Relaxed structures: P6/mmm NbB2(0001) on P63/mmc Pr(0001)

13 cells of NbB2(0001) on 9 of Pr(0001), with [2-750] along [11-20]; the film is strained by +0.1% and +0.1% in the plane and +0.1% along its normal. The learned potential PET-MAD placed the film on the substrate, for up to three pairs of terminations. DFT then relaxed up to 6 Å on each side of the interface, with the rest of the substrate held and the rest of the film rigid, and the same atoms of each slab alone.

The interface (104 B, 52 Nb and 36 Pr atoms), relaxed in r2SCAN+rVV10:
192
Lattice="11.1815 0 0 -5.5907 9.6834 0 0 0 35.84" pbc="T T F"
Pr 0.005 2.146 6.673
Pr 3.732 2.146 6.673
Pr 7.459 2.146 6.673
Pr -1.859 5.374 6.673
Pr 1.869 5.374 6.673
Pr 5.596 5.374 6.673
Pr -3.722 8.602 6.673
Pr 0.005 8.602 6.673
Pr 3.732 8.602 6.673
Pr -1.854 3.219 9.459
Pr 1.873 3.219 9.459
Pr 5.6 3.219 9.459
Pr -3.718 6.447 9.459
Pr 0.01 6.447 9.459
Pr 3.737 6.447 9.459
Pr -5.581 9.675 9.459
Pr -1.854 9.675 9.459
Pr 1.873 9.675 9.459
Pr 3.991 1.973 12.406
Pr -3.882 8.489 12.412
Pr -0.103 8.5 12.432
Pr 7.788 1.965 12.473
Pr 5.717 5.204 12.49
Pr -1.744 5.257 12.496
Pr 0.302 2.065 12.621
Pr 1.989 5.243 12.595
Pr 3.599 8.44 12.611
Pr 7.298 3.784 15.728
Pr 3 0.203 15.814
Pr 6.447 0.715 15.788
Pr 9.847 1.038 15.813
Pr 3.794 3.276 15.806
Pr -0.435 4.31 15.811
Pr 4.753 6.463 15.834
Pr -3.082 6.833 15.81
Pr 0.428 7.338 15.842
B 4.66 1.313 17.845
B 5.957 2.553 17.825
B 9.054 3.238 17.847
B 5.514 4.314 17.846
B -2.569 5.001 17.832
B -1.272 6.245 17.848
B 8.174 0.264 17.938
B 7.743 2.012 17.852
B 6.822 5.54 17.853
B 6.398 7.29 17.94
B -1.728 8 17.863
B -0.467 9.239 17.868
B 1.662 0.558 18.045
B 2.923 1.818 17.968
B -0.407 2.731 17.973
B 0.866 4.002 18.048
B 3.791 4.82 17.974
B 0.466 5.736 17.977
B -3.493 8.509 17.956
B 1.297 8.734 17.962
B -0.001 1.017 18.067
B 2.521 3.55 18.062
B 3.385 6.539 18.056
B 1.726 6.999 18.066
B 4.688 7.782 18.061
B 4.289 9.46 18.079
Nb 3.415 0.056 19.631
Nb 6.419 0.801 19.603
Nb 9.43 1.54 19.645
Nb 4.277 3.043 19.624
Nb 7.284 3.776 19.59
Nb -0.893 4.513 19.624
Nb 5.14 6.012 19.641
Nb -3.032 6.755 19.603
Nb -0.028 7.498 19.63
Nb 1.265 2.287 19.716
Nb 2.119 5.267 19.719
Nb 2.98 8.252 19.715
Nb -5.18 8.987 19.714
B 7.706 2.047 21.249
B 8.994 3.286 21.249
B 5.574 4.268 21.249
B -2.61 5.016 21.25
B 6.862 5.506 21.247
B 8.133 0.315 21.265
B 1.704 0.541 21.284
B -0.033 1.048 21.288
B 4.71 1.296 21.251
B 2.997 1.788 21.269
B 5.997 2.537 21.251
B -0.468 2.787 21.274
B 2.562 3.523 21.287
B 0.825 4.03 21.285
B 3.855 4.767 21.273
B 0.391 5.766 21.27
B -1.323 6.257 21.251
B 3.421 6.506 21.287
B 1.684 7.013 21.286
B 6.435 7.239 21.265
B 4.707 7.745 21.287
B -1.745 7.994 21.255
B -3.455 8.486 21.268
B 1.252 8.752 21.268
B -0.458 9.243 21.253
B 4.272 9.492 21.288
Nb 3.414 0.052 22.924
Nb 6.425 0.797 22.924
Nb 9.435 1.542 22.924
Nb 1.264 2.287 22.924
Nb 4.274 3.032 22.924
Nb 7.285 3.777 22.924
Nb -0.886 4.522 22.924
Nb 2.124 5.267 22.924
Nb 5.134 6.011 22.924
Nb -3.037 6.756 22.924
Nb -0.026 7.501 22.924
Nb 2.984 8.246 22.924
Nb -5.187 8.991 22.924
B 8.145 0.301 24.585
B 1.694 0.549 24.585
B -0.026 1.046 24.585
B 4.704 1.294 24.585
B 2.984 1.79 24.585
B 7.715 2.039 24.585
B 5.994 2.535 24.585
B -0.456 2.784 24.585
B 9.005 3.28 24.585
B 2.554 3.529 24.585
B 0.834 4.025 24.585
B 5.564 4.273 24.585
B 3.844 4.77 24.585
B -2.607 5.018 24.585
B 6.854 5.515 24.585
B 0.404 5.763 24.585
B -1.316 6.26 24.585
B 3.414 6.508 24.585
B 1.694 7.005 24.585
B 6.424 7.253 24.585
B 4.704 7.75 24.585
B -1.747 7.998 24.585
B -3.467 8.494 24.585
B 1.264 8.743 24.585
B -0.456 9.239 24.585
B 4.274 9.488 24.585
Nb 3.416 0.052 26.221
Nb 6.426 0.797 26.221
Nb 9.436 1.542 26.221
Nb 1.265 2.287 26.221
Nb 4.276 3.032 26.221
Nb 7.286 3.777 26.221
Nb -0.885 4.522 26.221
Nb 2.125 5.267 26.221
Nb 5.136 6.011 26.221
Nb -3.035 6.756 26.221
Nb -0.025 7.501 26.221
Nb 2.985 8.246 26.221
Nb -5.186 8.991 26.221
B 8.145 0.299 27.946
B 1.694 0.549 27.949
B -0.026 1.044 27.946
B 4.704 1.294 27.949
B 2.985 1.789 27.946
B 7.715 2.039 27.949
B 5.995 2.534 27.946
B -0.456 2.784 27.949
B 9.005 3.279 27.946
B 2.554 3.529 27.949
B 0.834 4.024 27.946
B 5.565 4.273 27.949
B 3.845 4.769 27.946
B -2.607 5.018 27.949
B 6.855 5.514 27.946
B 0.404 5.763 27.949
B -1.316 6.258 27.946
B 3.414 6.508 27.949
B 1.694 7.003 27.946
B 6.425 7.253 27.949
B 4.705 7.748 27.946
B -1.746 7.998 27.949
B -3.466 8.493 27.946
B 1.264 8.743 27.949
B -0.456 9.238 27.946
B 4.274 9.488 27.949
Nb 3.416 0.052 29.44
Nb 6.427 0.797 29.44
Nb 9.437 1.541 29.44
Nb 1.266 2.286 29.44
Nb 4.276 3.031 29.44
Nb 7.287 3.776 29.44
Nb -0.884 4.521 29.44
Nb 2.126 5.266 29.44
Nb 5.136 6.011 29.44
Nb -3.035 6.756 29.44
Nb -0.024 7.5 29.44
Nb 2.986 8.245 29.44
Nb -5.185 8.99 29.44

The strained slab of P6/mmm NbB2(0001) alone (104 B and 52 Nb atoms), relaxed in r2SCAN+rVV10:
156
Lattice="11.1815 0 0 -5.5907 9.6834 0 0 0 25.6" pbc="T T F"
B 8.104 0.135 7.086
B 1.649 0.383 7.087
B -0.068 0.88 7.086
B 4.66 1.128 7.087
B 2.943 1.625 7.086
B 7.67 1.873 7.087
B 5.953 2.37 7.086
B -0.501 2.618 7.087
B 8.964 3.115 7.086
B 2.509 3.363 7.087
B 0.792 3.86 7.086
B 5.52 4.108 7.087
B 3.803 4.604 7.086
B -2.651 4.853 7.087
B 6.813 5.349 7.086
B 0.359 5.597 7.087
B -1.358 6.094 7.086
B 3.37 6.342 7.087
B 1.653 6.839 7.086
B 6.38 7.087 7.087
B 4.663 7.584 7.086
B -1.791 7.832 7.087
B -3.508 8.329 7.086
B 1.219 8.577 7.087
B -0.498 9.074 7.086
B 4.23 9.322 7.087
Nb 6.382 0.632 8.748
Nb 9.392 1.377 8.748
Nb 1.221 2.121 8.748
Nb 4.231 2.866 8.748
Nb 7.242 3.611 8.748
Nb -0.929 4.356 8.748
Nb 2.081 5.101 8.748
Nb 5.091 5.846 8.748
Nb -3.08 6.591 8.748
Nb -0.069 7.336 8.748
Nb 2.941 8.081 8.748
Nb 5.952 8.825 8.748
Nb -2.219 9.57 8.748
B 8.102 0.134 10.36
B 1.651 0.385 10.36
B -0.069 0.879 10.36
B 4.661 1.13 10.36
B 2.942 1.624 10.36
B 7.671 1.875 10.36
B 5.952 2.368 10.36
B -0.5 2.619 10.36
B 8.962 3.113 10.36
B 2.511 3.364 10.36
B 0.791 3.858 10.36
B 5.521 4.109 10.36
B 3.802 4.603 10.36
B -2.65 4.854 10.36
B 6.812 5.348 10.36
B 0.361 5.599 10.36
B -1.359 6.093 10.36
B 3.371 6.344 10.36
B 1.651 6.838 10.36
B 6.381 7.089 10.36
B 4.662 7.583 10.36
B -1.79 7.834 10.36
B -3.509 8.328 10.36
B 1.221 8.579 10.36
B -0.499 9.072 10.36
B 4.231 9.323 10.36
Nb 6.382 0.632 12.021
Nb 9.392 1.377 12.021
Nb 1.221 2.122 12.021
Nb 4.231 2.867 12.021
Nb 7.242 3.611 12.021
Nb -0.929 4.356 12.021
Nb 2.081 5.101 12.021
Nb 5.092 5.846 12.021
Nb -3.08 6.591 12.021
Nb -0.069 7.336 12.021
Nb 2.941 8.081 12.021
Nb 5.952 8.825 12.021
Nb -2.22 9.57 12.021
B 8.102 0.135 13.682
B 1.651 0.384 13.682
B -0.069 0.88 13.682
B 4.661 1.128 13.682
B 2.941 1.625 13.682
B 7.672 1.873 13.682
B 5.952 2.37 13.682
B -0.499 2.618 13.682
B 8.962 3.115 13.682
B 2.511 3.363 13.682
B 0.791 3.86 13.682
B 5.522 4.108 13.682
B 3.801 4.604 13.682
B -2.65 4.853 13.682
B 6.812 5.349 13.682
B 0.361 5.598 13.682
B -1.359 6.094 13.682
B 3.371 6.343 13.682
B 1.651 6.839 13.682
B 6.382 7.088 13.682
B 4.662 7.584 13.682
B -1.789 7.832 13.682
B -3.51 8.329 13.682
B 1.221 8.577 13.682
B -0.499 9.074 13.682
B 4.231 9.322 13.682
Nb 6.383 0.632 15.317
Nb 9.394 1.377 15.317
Nb 1.222 2.122 15.317
Nb 4.233 2.867 15.317
Nb 7.243 3.612 15.317
Nb -0.928 4.356 15.317
Nb 2.083 5.101 15.317
Nb 5.093 5.846 15.317
Nb -3.078 6.591 15.317
Nb -0.068 7.336 15.317
Nb 2.943 8.081 15.317
Nb 5.953 8.826 15.317
Nb -2.218 9.57 15.317
B 8.102 0.134 17.042
B 1.651 0.384 17.045
B -0.069 0.879 17.042
B 4.662 1.128 17.045
B 2.942 1.624 17.042
B 7.672 1.873 17.045
B 5.952 2.369 17.042
B -0.499 2.618 17.045
B 8.963 3.114 17.042
B 2.511 3.363 17.045
B 0.791 3.859 17.042
B 5.522 4.108 17.045
B 3.802 4.603 17.042
B -2.649 4.853 17.045
B 6.812 5.348 17.042
B 0.361 5.598 17.045
B -1.359 6.093 17.042
B 3.372 6.343 17.045
B 1.652 6.838 17.042
B 6.382 7.088 17.045
B 4.662 7.583 17.042
B -1.789 7.832 17.045
B -3.509 8.328 17.042
B 1.221 8.577 17.045
B -0.499 9.073 17.042
B 4.232 9.322 17.045
Nb 6.384 0.631 18.537
Nb 9.394 1.376 18.537
Nb 1.223 2.121 18.537
Nb 4.234 2.866 18.537
Nb 7.244 3.611 18.537
Nb -0.927 4.356 18.537
Nb 2.083 5.1 18.537
Nb 5.094 5.845 18.537
Nb -3.078 6.59 18.537
Nb -0.067 7.335 18.537
Nb 2.943 8.08 18.537
Nb 5.954 8.825 18.537
Nb -2.217 9.57 18.537

The interface (104 B, 52 Nb and 36 Pr atoms), relaxed in r2SCAN+rVV10:
192
Lattice="11.1815 0 0 -5.5907 9.6834 0 0 0 36" pbc="T T F"
Pr 0.005 2.146 6.548
Pr 3.732 2.146 6.548
Pr 7.459 2.146 6.548
Pr -1.859 5.374 6.548
Pr 1.869 5.374 6.548
Pr 5.596 5.374 6.548
Pr -3.722 8.602 6.548
Pr 0.005 8.602 6.548
Pr 3.732 8.602 6.548
Pr -1.854 3.219 9.334
Pr 1.873 3.219 9.334
Pr 5.6 3.219 9.334
Pr -3.718 6.447 9.334
Pr 0.01 6.447 9.334
Pr 3.737 6.447 9.334
Pr -5.581 9.675 9.334
Pr -1.854 9.675 9.334
Pr 1.873 9.675 9.334
Pr 5.614 1.069 12.347
Pr 1.866 1.101 12.382
Pr 9.34 1.119 12.36
Pr 0.025 4.331 12.39
Pr 3.728 4.314 12.369
Pr 7.494 4.312 12.392
Pr -1.803 7.513 12.36
Pr 1.889 7.543 12.355
Pr 5.635 7.539 12.359
Pr 3.84 0.024 15.349
Pr 0.072 6.497 15.325
Pr 7.511 0.124 15.383
Pr -1.809 3.167 15.376
Pr 2.046 3.155 15.398
Pr 5.629 3.196 15.388
Pr -3.71 6.469 15.384
Pr 3.872 6.489 15.378
Pr -5.531 9.628 15.366
Nb 9.281 0.267 18.116
Nb 1.118 1.033 18.123
Nb 4.103 1.769 18.105
Nb 7.143 2.5 18.113
Nb 4.963 4.752 18.117
Nb 5.826 7.707 18.122
Nb -2.367 8.433 18.127
Nb 0.636 9.195 18.128
Nb -1.018 3.243 18.183
Nb 1.961 4.026 18.185
Nb 7.986 5.449 18.163
Nb -0.211 6.219 18.2
Nb 2.784 6.989 18.157
B 4.531 0.022 19.661
B 2.824 0.515 19.662
B 7.546 0.763 19.66
B 5.828 1.265 19.655
B -0.619 1.499 19.677
B 8.836 2 19.674
B 2.393 2.253 19.676
B 0.677 2.744 19.691
B 5.4 2.998 19.656
B 3.687 3.493 19.672
B 8.407 3.734 19.685
B 6.679 4.23 19.67
B 0.239 4.489 19.703
B -1.488 4.978 19.699
B 3.256 5.243 19.682
B 1.526 5.738 19.7
B 6.256 5.979 19.671
B 4.536 6.476 19.669
B -1.925 6.724 19.69
B -3.639 7.217 19.676
B 1.092 7.478 19.689
B -0.631 7.971 19.683
B 4.111 8.215 19.666
B 2.383 8.72 19.668
B -4.069 8.959 19.664
B 5.4 9.453 19.661
Nb 9.267 0.266 21.352
Nb 1.098 1.011 21.356
Nb 4.108 1.756 21.359
Nb 7.117 2.501 21.356
Nb -1.053 3.243 21.362
Nb 1.961 3.992 21.363
Nb 4.968 4.736 21.36
Nb 7.973 5.479 21.36
Nb -0.194 6.228 21.366
Nb 2.82 6.973 21.356
Nb 5.827 7.718 21.36
Nb -2.346 8.463 21.358
Nb 0.667 9.208 21.354
B 4.537 0.019 23.007
B 2.817 0.515 23.007
B 7.548 0.764 23.007
B 5.828 1.26 23.007
B -0.623 1.509 23.007
B 8.838 2.005 23.007
B 2.387 2.253 23.007
B 0.667 2.75 23.007
B 5.398 2.998 23.007
B 3.677 3.495 23.007
B 8.408 3.743 23.007
B 6.688 4.24 23.007
B 0.237 4.488 23.007
B -1.483 4.985 23.007
B 3.247 5.233 23.007
B 1.527 5.729 23.007
B 6.258 5.978 23.007
B 4.537 6.474 23.007
B -1.914 6.723 23.007
B -3.634 7.219 23.007
B 1.097 7.468 23.007
B -0.623 7.964 23.007
B 4.107 8.213 23.007
B 2.387 8.709 23.007
B -4.064 8.957 23.007
B 5.398 9.454 23.007
Nb 9.268 0.267 24.668
Nb 1.097 1.012 24.668
Nb 4.107 1.757 24.668
Nb 7.118 2.502 24.668
Nb -1.053 3.247 24.668
Nb 1.957 3.991 24.668
Nb 4.967 4.736 24.668
Nb 7.978 5.481 24.668
Nb -0.193 6.226 24.668
Nb 2.817 6.971 24.668
Nb 5.828 7.716 24.668
Nb -2.344 8.461 24.668
Nb 0.667 9.206 24.668
B 4.536 0.017 26.325
B 2.817 0.513 26.325
B 7.546 0.762 26.325
B 5.827 1.258 26.325
B -0.625 1.507 26.325
B 8.837 2.003 26.325
B 2.386 2.252 26.325
B 0.666 2.748 26.325
B 5.396 2.997 26.325
B 3.677 3.493 26.325
B 8.407 3.742 26.325
B 6.687 4.238 26.325
B 0.236 4.487 26.325
B -1.484 4.983 26.325
B 3.246 5.232 26.325
B 1.527 5.728 26.325
B 6.256 5.976 26.325
B 4.537 6.473 26.325
B -1.915 6.721 26.325
B -3.634 7.217 26.325
B 1.096 7.466 26.325
B -0.624 7.962 26.325
B 4.106 8.211 26.325
B 2.387 8.707 26.325
B -4.065 8.956 26.325
B 5.397 9.452 26.325
Nb 9.267 0.263 27.995
Nb 1.096 1.008 27.995
Nb 4.106 1.753 27.995
Nb 7.117 2.498 27.995
Nb -1.054 3.243 27.995
Nb 1.956 3.988 27.995
Nb 4.966 4.733 27.995
Nb 7.977 5.478 27.995
Nb -0.194 6.223 27.995
Nb 2.816 6.967 27.995
Nb 5.826 7.712 27.995
Nb -2.345 8.457 27.995
Nb 0.666 9.202 27.995
B 4.536 0.015 29.626
B 2.816 0.513 29.627
B 7.546 0.759 29.626
B 5.827 1.258 29.627
B -0.625 1.504 29.626
B 8.837 2.003 29.627
B 2.386 2.249 29.626
B 0.666 2.748 29.627
B 5.396 2.994 29.626
B 3.677 3.493 29.627
B 8.407 3.739 29.626
B 6.687 4.237 29.627
B 0.236 4.484 29.626
B -1.484 4.982 29.627
B 3.246 5.229 29.626
B 1.526 5.727 29.627
B 6.256 5.974 29.626
B 4.537 6.472 29.627
B -1.915 6.718 29.626
B -3.635 7.217 29.627
B 1.096 7.463 29.626
B -0.624 7.962 29.627
B 4.106 8.208 29.626
B 2.386 8.707 29.627
B -4.065 8.953 29.626
B 5.397 9.452 29.627

The strained slab of P6/mmm NbB2(0001) alone (104 B and 52 Nb atoms), relaxed in r2SCAN+rVV10:
156
Lattice="11.1815 0 0 -5.5907 9.6834 0 0 0 25.6" pbc="T T F"
Nb 9.495 0.537 7.09
Nb 1.324 1.282 7.09
Nb 4.335 2.027 7.09
Nb 7.345 2.772 7.09
Nb -0.826 3.517 7.09
Nb 2.184 4.262 7.09
Nb 5.195 5.007 7.09
Nb -2.976 5.752 7.09
Nb 0.034 6.497 7.09
Nb 3.044 7.241 7.09
Nb 6.055 7.986 7.09
Nb -2.116 8.731 7.09
Nb 0.894 9.476 7.09
B 0.032 0.041 8.578
B 4.767 0.29 8.578
B 3.042 0.786 8.578
B 7.778 1.034 8.578
B 6.052 1.53 8.578
B -0.394 1.779 8.578
B 9.063 2.275 8.578
B 2.617 2.524 8.578
B 0.892 3.02 8.578
B 5.627 3.269 8.578
B 3.902 3.765 8.578
B 8.638 4.014 8.578
B 6.913 4.51 8.578
B 0.467 4.759 8.578
B -1.259 5.255 8.578
B 3.477 5.504 8.578
B 1.752 6 8.578
B 6.487 6.249 8.578
B 4.762 6.745 8.578
B -1.684 6.994 8.578
B -3.409 7.489 8.578
B 1.327 7.738 8.578
B -0.398 8.234 8.578
B 4.337 8.483 8.578
B 2.612 8.979 8.578
B -3.834 9.228 8.578
Nb 9.495 0.538 10.261
Nb 1.324 1.283 10.261
Nb 4.335 2.027 10.261
Nb 7.345 2.772 10.261
Nb -0.826 3.517 10.261
Nb 2.184 4.262 10.261
Nb 5.195 5.007 10.261
Nb -2.976 5.752 10.261
Nb 0.034 6.497 10.261
Nb 3.044 7.242 10.261
Nb 6.055 7.987 10.261
Nb -2.116 8.731 10.261
Nb 0.894 9.476 10.261
B 0.034 0.041 11.918
B 4.765 0.289 11.918
B 3.045 0.786 11.918
B 7.775 1.034 11.918
B 6.055 1.531 11.918
B -0.396 1.779 11.918
B 9.065 2.276 11.918
B 2.614 2.524 11.918
B 0.894 3.021 11.918
B 5.625 3.269 11.918
B 3.905 3.765 11.918
B 8.635 4.014 11.918
B 6.915 4.51 11.918
B 0.464 4.759 11.918
B -1.256 5.255 11.918
B 3.475 5.503 11.918
B 1.754 6 11.918
B 6.485 6.248 11.918
B 4.765 6.745 11.918
B -1.686 6.993 11.918
B -3.406 7.49 11.918
B 1.324 7.738 11.918
B -0.396 8.235 11.918
B 4.335 8.483 11.918
B 2.614 8.98 11.918
B -3.836 9.228 11.918
Nb 9.495 0.538 13.578
Nb 1.324 1.283 13.578
Nb 4.335 2.027 13.578
Nb 7.345 2.772 13.578
Nb -0.826 3.517 13.578
Nb 2.184 4.262 13.578
Nb 5.195 5.007 13.578
Nb -2.976 5.752 13.578
Nb 0.034 6.497 13.578
Nb 3.045 7.242 13.578
Nb 6.055 7.986 13.578
Nb -2.116 8.731 13.578
Nb 0.894 9.476 13.578
B 0.034 0.039 15.235
B 4.763 0.288 15.235
B 3.044 0.784 15.235
B 7.774 1.033 15.235
B 6.054 1.529 15.235
B -0.397 1.778 15.235
B 9.065 2.274 15.235
B 2.613 2.523 15.235
B 0.894 3.019 15.235
B 5.623 3.267 15.235
B 3.904 3.764 15.235
B 8.634 4.012 15.235
B 6.915 4.508 15.235
B 0.463 4.757 15.235
B -1.257 5.253 15.235
B 3.473 5.502 15.235
B 1.754 5.998 15.235
B 6.484 6.247 15.235
B 4.764 6.743 15.235
B -1.688 6.992 15.235
B -3.407 7.488 15.235
B 1.323 7.737 15.235
B -0.397 8.233 15.235
B 4.333 8.482 15.235
B 2.614 8.978 15.235
B -3.838 9.227 15.235
Nb 9.494 0.534 16.906
Nb 1.323 1.279 16.906
Nb 4.333 2.024 16.906
Nb 7.344 2.769 16.906
Nb -0.827 3.513 16.906
Nb 2.183 4.258 16.906
Nb 5.194 5.003 16.906
Nb -2.977 5.748 16.906
Nb 0.033 6.493 16.906
Nb 3.043 7.238 16.906
Nb 6.054 7.983 16.906
Nb -2.117 8.728 16.906
Nb 0.893 9.473 16.906
B 0.033 0.039 18.537
B 4.763 0.285 18.537
B 3.044 0.784 18.537
B 7.774 1.03 18.537
B 6.054 1.529 18.537
B -0.397 1.775 18.537
B 9.065 2.273 18.537
B 2.613 2.52 18.537
B 0.893 3.018 18.537
B 5.623 3.264 18.537
B 3.904 3.763 18.537
B 8.634 4.009 18.537
B 6.914 4.508 18.537
B 0.463 4.754 18.537
B -1.257 5.253 18.537
B 3.473 5.499 18.537
B 1.754 5.998 18.537
B 6.484 6.244 18.537
B 4.764 6.743 18.537
B -1.687 6.989 18.537
B -3.407 7.488 18.537
B 1.323 7.734 18.537
B -0.397 8.232 18.537
B 4.333 8.479 18.537
B 2.614 8.977 18.537
B -3.838 9.224 18.537
